Relaxed structures from a DFT study of the reaction Si-C + NH3 → Si-NH2 + H-C of one molecule with one Si-C bond in hydrogenated amorphous silicon carbonitride (SiCN:H) with 21% H (modelled as Si46N32C26H28)

They can include metastable forms, forms that only their symmetry keeps from distorting, and reference structures, such as a clean host or a free molecule. Many lattices were held, and may come from another functional. Learned potentials proposed many of the starting structures, and made any amorphous part.

A cell of the film after the reaction (26 C, 31 H, 33 N and 46 Si atoms), relaxed in r2SCAN+rVV10:
136
Lattice="10.6766 -0.1583 -0.1676 -0.1569 11.6929 0.0446 -0.16 0.0459 11.3852" pbc="T T T"
H 2.274 1.351 0.129
Si 3.711 9.602 0.137
C 6.685 11.221 0.146
Si 6.536 5.173 0.173
H 1.839 7.689 0.224
C 3.644 11.385 0.281
H 7.436 0.418 0.389
N 5.567 6.659 0.394
Si 4.689 2.986 0.509
H 1.149 4.589 0.52
H 1.424 11.059 0.772
H 7.017 3.095 1.195
H 10.515 7.049 1.207
C 9.461 7.354 1.242
C 6.179 3.801 1.313
Si 9.349 9.171 1.416
N 4.89 9.148 1.457
H 9.896 0.601 1.643
N 3.888 2.105 1.785
Si 4.981 7.474 1.848
Si 6.163 10.367 1.76
H 8.958 6.697 1.946
Si 3.96 0.376 2.001
H 2.606 8.095 2.046
H 2.682 6.348 2.243
Si 1.057 11.128 2.181
H 0.544 1.821 2.373
H 6.075 3.986 2.382
H 7.014 6.348 2.381
C 7.776 9.621 2.356
N 0.101 9.711 2.431
C 0.084 0.833 2.482
C 3.179 7.286 2.515
H 6.257 0.874 2.607
H 4.09 2.559 2.679
C 5.648 0.014 2.946
C 6.332 6.928 3.013
H 8.088 10.467 3.001
H 3.768 4.349 3.081
N 2.556 11.411 3.117
Si 7.399 8.352 3.652
Si 10.407 8.934 3.819
H 1.388 4.327 3.86
N 3.886 4.868 3.949
H 8.583 1.922 4.044
Si 10.284 0.377 4.055
H 7.566 4.821 4.174
Si 5.386 5.782 4.164
N 9.035 7.875 4.221
H 0.931 8.313 4.212
N 6.596 4.56 4.312
N 8.709 0.961 4.366
Si 3.068 7.56 4.38
H 1.469 1.922 4.628
N 10.007 10.375 4.641
H 6.229 1.937 4.762
Si 2.344 4.928 4.833
Si 3.005 11.081 4.79
Si 5.865 0.516 4.944
H 6.516 3.738 4.901
N 6.477 9.149 4.883
N 4.604 7.029 5.068
C 3.335 9.258 5.116
N 0.697 1.566 5.19
N 1.884 6.577 5.235
H 7.474 6.604 5.603
Si 4.988 8.6 5.571
N 4.267 0.442 5.676
Si 8.748 7.297 5.839
N 1.777 11.079 5.962
Si 8.644 0.838 6.091
H 9.467 2.983 6.123
H 6.1 5.299 6.068
H 1.979 2.999 6.231
Si 9.983 9.842 6.316
C 2.4 3.986 6.405
Si 7.001 9.71 6.456
C 6.921 11.604 6.458
Si 1.068 0.653 6.615
N 9.928 6.273 6.6
Si 0.859 7.066 6.574
N 0.635 8.788 6.579
Si 2.17 9.555 6.558
N 8.791 2.47 6.692
C 5.422 5.253 6.901
C 8.547 8.846 6.92
C 9.915 11.562 6.957
Si 4.143 3.96 7.141
H 7.601 6.061 7.307
C 5.536 8.818 7.334
Si 4.107 0.979 7.461
N 4.905 2.487 7.649
H 6.086 4.69 7.577
Si 5.507 6.911 7.842
C 2.174 0.996 8.133
Si 1.963 4.73 8.123
C 7.308 6.566 8.226
Si 6.936 0.334 8.265
C 1.402 6.48 8.262
C 2.762 9.523 8.309
Si 8.889 2.728 8.407
Si 10.184 6.01 8.383
N 3.526 4.487 8.604
Si 8.226 8.082 8.61
Si 4.577 9.814 8.574
Si 9.83 -0.085 8.707
N 9.073 4.459 8.739
C 5.003 11.612 8.735
N 7.326 1.982 8.839
N 10.095 1.594 9.074
Si 1.916 11.021 9.057
N 8.063 11.072 9.096
Si 5.807 2.717 9.246
Si 2.565 7.77 9.212
N 1.149 3.851 9.346
C 4.329 6.936 9.302
Si 1.107 2.128 9.385
Si 7.616 5.179 9.369
C 9.779 7.503 9.514
N 0.299 10.684 9.474
C 6.013 4.429 9.847
Si 4.315 5.161 9.879
C 7.265 8.423 10.238
N 4.687 9.37 10.258
Si 5.504 7.872 10.447
Si 0.043 9.21 10.405
Si 5.093 0.238 10.603
N 5.046 1.974 10.611
Si 7.744 10.19 10.566
C 1.886 8.555 10.904
N 1.638 2.134 11.01
Si 1.854 3.836 11.001
N 7.931 5.661 10.997
Si 8.587 7.22 10.964
N 3.512 4.333 11.245
N 9.381 9.831 11.212
